Relaxed structures: P63/mmc Mg(0001) on P-62m Pd2Si(0001)

4 cells of Mg(0001) on 1 of Pd2Si(0001), with [2-1-10] along [11-20]; the film is strained by +2.9% and +2.9% in the plane and −1.3% along its normal. The learned potential PET-MAD placed the film on the substrate, for up to three pairs of terminations. DFT then relaxed up to 6 Å on each side of the interface, with the rest of the substrate held and the rest of the film rigid, and the same atoms of each slab alone.

The interface (Mg20Pd24Si12), relaxed in r2SCAN+rVV10:
56
Lattice="6.4656 0 0 -3.2328 5.5994 0 0 0 38.4" pbc="T T F"
Si 0 0.002 6.992
Pd 2.461 0 7.118
Pd 5.233 2.133 7.119
Pd 2.002 3.471 7.121
Si 3.232 1.868 8.576
Si 0 3.735 8.58
Pd 4.737 0.002 8.771
Pd 0.864 1.499 8.768
Pd -2.368 4.103 8.769
Si 0 0 10.484
Pd 2.554 0 10.498
Pd 5.186 2.211 10.499
Pd 1.955 3.389 10.499
Pd 4.753 0 12.207
Pd 0.856 1.483 12.207
Si 3.233 1.867 12.207
Si 0 3.733 12.207
Pd -2.377 4.116 12.207
Si 0 0 13.953
Pd 2.544 0 13.953
Pd -1.272 2.203 13.953
Pd 1.961 3.396 13.953
Si 3.233 1.866 15.617
Si -0.001 3.733 15.612
Pd 4.759 0.002 15.693
Pd 0.855 1.475 15.694
Pd 4.082 4.119 15.695
Pd -1.266 2.202 17.437
Pd 1.95 3.402 17.435
Pd -0.692 5.587 17.436
Si 3.23 5.596 17.474
Si 3.231 1.862 18.934
Si -0.005 3.73 18.959
Pd 4.782 0.007 19.269
Pd 0.849 1.452 19.263
Pd 4.063 4.135 19.268
Mg 5.027 2.483 21.066
Mg 1.791 3.117 21.063
Mg -0.363 5.591 21.066
Mg 3.232 5.599 21.378
Mg -0.002 3.726 23.703
Mg 4.804 0.899 23.772
Mg 1.617 0.966 23.774
Mg 3.272 3.696 23.768
Mg 1.614 2.787 26.312
Mg 4.847 2.787 26.312
Mg -0.003 5.587 26.312
Mg 3.23 5.587 26.312
Mg 1.615 0.916 28.892
Mg 4.848 0.916 28.892
Mg -0.001 3.715 28.892
Mg 3.231 3.715 28.892
Mg 1.615 2.786 31.473
Mg 4.848 2.786 31.473
Mg -0.001 5.586 31.473
Mg 3.232 5.586 31.473

The strained slab of P63/mmc Mg(0001) alone (Mg20), relaxed in r2SCAN+rVV10:
20
Lattice="6.4656 0 0 -3.2328 5.5994 0 0 0 24" pbc="T T F"
Mg 1.612 2.78 6.856
Mg 4.845 2.78 6.854
Mg -0.002 5.579 6.854
Mg 3.232 5.58 6.854
Mg 1.618 0.918 9.429
Mg 4.85 0.917 9.427
Mg -0.002 3.716 9.43
Mg 3.232 3.717 9.428
Mg 1.613 2.78 11.985
Mg 4.846 2.78 11.985
Mg -0.003 5.58 11.985
Mg 3.229 5.58 11.985
Mg 1.614 0.908 14.565
Mg 4.847 0.908 14.565
Mg -0.002 3.708 14.565
Mg 3.231 3.708 14.565
Mg 1.614 2.779 17.146
Mg 4.847 2.779 17.146
Mg -0.002 5.578 17.146
Mg 3.231 5.578 17.146

The interface (Mg20Pd24Si12), relaxed in r2SCAN+rVV10:
56
Lattice="6.4656 0 0 -3.2328 5.5994 0 0 0 38.4" pbc="T T F"
Pd -2.342 4.059 7.049
Pd 0.886 1.543 7.05
Pd 1.451 5.595 7.051
Si 3.231 1.868 7.321
Si -0.002 3.733 7.346
Si 0 0 8.673
Pd 2.513 0.008 8.78
Pd 5.2 2.173 8.78
Pd 1.981 3.42 8.782
Pd 4.761 0 10.498
Pd 0.851 1.479 10.497
Pd -2.378 4.123 10.497
Si 3.231 1.868 10.57
Si 0.001 3.735 10.565
Si 0 0 12.237
Pd 2.544 0 12.237
Pd -1.272 2.203 12.237
Pd 1.961 3.396 12.237
Pd 4.753 0 13.983
Pd 0.856 1.483 13.983
Si 3.233 1.867 13.983
Si 0 3.733 13.983
Pd -2.377 4.116 13.983
Pd 2.525 0.124 15.691
Pd 5.098 2.131 15.686
Pd 2.075 3.345 15.685
Si 3.233 5.598 15.757
Si 3.233 1.864 17.315
Pd 0.749 1.648 17.447
Pd -2.192 4.123 17.444
Pd 1.435 5.426 17.444
Si -0.001 3.734 18.512
Si -0.002 0.005 19.103
Pd 2.466 0.343 19.219
Pd 4.922 1.962 19.226
Pd 2.299 3.281 19.225
Mg 0.344 1.923 21.027
Mg -1.753 4.328 21.019
Mg 1.388 4.938 21.02
Mg 3.224 1.861 21.319
Mg 3.225 5.592 23.647
Mg -1.579 2.768 23.716
Mg 1.614 2.845 23.723
Mg -0.047 5.573 23.718
Mg -0.001 1.862 26.259
Mg 3.231 1.862 26.259
Mg -1.618 4.662 26.259
Mg 1.615 4.662 26.259
Mg 1.616 2.79 28.839
Mg 4.849 2.79 28.839
Mg 0 5.59 28.839
Mg 3.233 5.59 28.839
Mg 0 1.861 31.42
Mg 3.233 1.861 31.42
Mg -1.616 4.661 31.42
Mg 1.616 4.661 31.42
